Relaxed surfaces of Gd2FeIrB4 (P21/m)

Miller indices refer to the conventional cell with roughly a = 5.9 Å, b = 5.3 Å, c = 6.3 Å, beta = 90.4°. A slab's termination, or an adsorbate's site, needn't be the most stable one. Unless it was free, the lattice is the bulk crystal's, which may come from another functional.

A (101) slab (24 B, 6 Fe, 12 Gd and 6 Ir atoms, net moment 71.1 μB), relaxed in r2SCAN+rVV10:
48
Lattice="5.2806 0 0 0 8.6474 0 0 0 27.067" pbc="T T F"
Gd 1.32 1.547 7.706
Gd 3.96 5.756 7.717
Fe 3.96 0.054 7.836
B 0.489 3.919 8.618
B 2.152 3.919 8.618
B 0.463 7.934 8.798
B 2.177 7.934 8.798
Ir 3.96 2.707 9.059
Ir 1.32 5.908 9.259
B 3.07 0.68 9.593
B 4.851 0.68 9.593
B 3.121 4.637 9.988
B 4.8 4.637 9.988
Gd 3.96 7.06 10.631
Gd 1.32 2.706 10.772
Fe 1.32 8.515 10.792
Gd 3.96 1.285 12.021
Fe 3.96 4.201 11.986
Gd 1.32 5.665 12.079
B 0.463 8.067 12.78
B 2.177 8.067 12.78
B 0.453 3.404 13.175
B 2.188 3.404 13.175
Ir 3.96 6.786 13.492
Ir 1.32 1.355 13.575
B 3.093 4.737 13.892
B 4.828 4.737 13.892
B 3.104 0.074 14.287
B 4.817 0.074 14.287
Gd 3.96 2.476 14.988
Gd 1.32 6.856 15.046
Fe 1.32 3.94 15.08
Gd 3.96 5.435 16.295
Fe 3.96 8.273 16.275
Gd 1.32 1.081 16.436
B 0.481 3.504 17.079
B 2.16 3.504 17.079
B 0.43 7.461 17.474
B 2.21 7.461 17.474
Ir 3.96 2.233 17.808
Ir 1.32 5.434 18.008
B 3.103 0.207 18.269
B 4.818 0.207 18.269
B 3.129 4.222 18.449
B 4.792 4.222 18.449
Fe 1.32 8.087 19.231
Gd 1.32 2.385 19.35
Gd 3.96 6.594 19.361

A (10-1) slab (24 B, 6 Fe, 12 Gd and 6 Ir atoms, net moment 78.6 μB), relaxed in r2SCAN+rVV10:
48
Lattice="5.2806 0 0 0 8.614 0 0 0 27.2389" pbc="T T F"
Gd 3.96 7.19 7.723
Gd 1.32 2.81 7.784
Ir 3.96 4.39 8.022
B 0.491 0.354 8.701
B 2.15 0.354 8.701
B 0.468 5.209 8.8
B 2.172 5.209 8.8
Fe 3.96 1.504 9.232
Fe 1.32 7.112 9.28
B 3.08 3.512 9.728
B 4.841 3.512 9.728
B 3.102 8.282 9.979
B 4.819 8.282 9.979
Gd 1.32 1.543 10.847
Ir 1.32 4.384 10.85
Gd 3.96 5.908 10.759
Ir 3.96 0.19 12.008
Gd 3.96 3.035 12.133
Gd 1.32 7.273 12.168
B 0.451 4.885 12.915
B 2.189 4.885 12.915
B 0.469 0.98 13.253
B 2.171 0.98 13.253
Fe 1.32 3.02 13.577
Fe 3.96 6.103 13.662
B 3.11 8.142 13.986
B 4.811 8.142 13.986
B 3.091 4.237 14.324
B 4.829 4.237 14.324
Gd 3.96 1.849 15.071
Gd 1.32 6.088 15.106
Ir 1.32 0.319 15.231
Ir 3.96 4.738 16.389
Gd 3.96 7.579 16.392
Gd 1.32 3.214 16.48
B 0.462 0.84 17.26
B 2.178 0.84 17.26
B 0.44 5.61 17.511
B 2.201 5.61 17.511
Fe 3.96 2.01 17.959
Fe 1.32 7.618 18.007
B 3.109 3.913 18.439
B 4.812 3.913 18.439
B 3.131 0.155 18.538
B 4.79 0.155 18.538
Ir 1.32 4.732 19.216
Gd 1.32 1.933 19.516
Gd 3.96 6.313 19.455

A (111) slab (32 B, 8 Fe, 16 Gd and 8 Ir atoms, net moment 101.3 μB), relaxed in r2SCAN+rVV10:
64
Lattice="7.9335 0 0 3.4967 7.4224 0 0 0 28.7101" pbc="T T F"
Gd 7.792 6.602 7.899
B 2.398 0.921 8.189
Ir 4.596 6.839 8.401
B 5.593 5.084 8.628
B 10.551 7.143 8.561
B 5.227 3.512 8.856
Gd 2.379 4.546 8.902
Fe 3.78 1.97 9.116
Gd 8.258 1.97 9.528
Fe 6.911 4.236 9.892
B 5.63 2.415 10.031
Ir 5.706 0.225 10.136
B 3.312 6.743 10.258
B 8.335 5.628 10.656
Gd 6.128 7.166 10.735
B 2.673 2.38 11.01
B 4.366 1.813 11.11
Gd 4.361 4.465 11.29
B 10.125 5.922 11.256
Ir 9.211 3.918 11.842
B 7.224 4.978 11.822
B 1.487 1.692 12.077
Fe 3.603 7.35 12.314
Gd 6.588 2.411 12.399
Fe 3.392 2.185 13.046
Gd 8.385 7.072 13.015
B 1.985 0.427 13.248
Ir 5.744 5.606 13.481
B 7.752 4.536 13.561
B 4.82 3.552 14.068
Gd 2.661 5.062 14.082
B 4.339 7.153 14.347
B 7.091 0.27 14.363
Gd 8.769 2.361 14.629
B 6.61 3.871 14.642
B 3.678 2.886 15.149
Ir 5.686 1.817 15.229
B 9.445 6.996 15.463
Gd 3.045 0.351 15.695
Fe 8.038 5.237 15.664
Gd 4.842 5.012 16.311
Fe 7.827 0.073 16.396
B 9.943 5.731 16.633
B 4.206 2.444 16.888
Ir 2.22 3.505 16.868
Gd 7.069 2.958 17.42
B 1.305 1.5 17.454
B 7.064 5.61 17.6
B 8.757 5.043 17.7
Gd 5.302 0.256 17.976
B 3.096 1.794 18.055
B 8.118 0.679 18.452
Ir 5.724 7.197 18.574
B 5.8 5.007 18.679
Fe 4.519 3.186 18.818
Gd 3.172 5.453 19.182
Fe 7.65 5.452 19.594
Gd 9.051 2.876 19.808
B 6.203 3.911 19.854
B 0.879 0.28 20.149
B 5.837 2.338 20.082
Ir 6.834 0.583 20.31
B 9.032 6.502 20.522
Gd 3.638 0.82 20.811
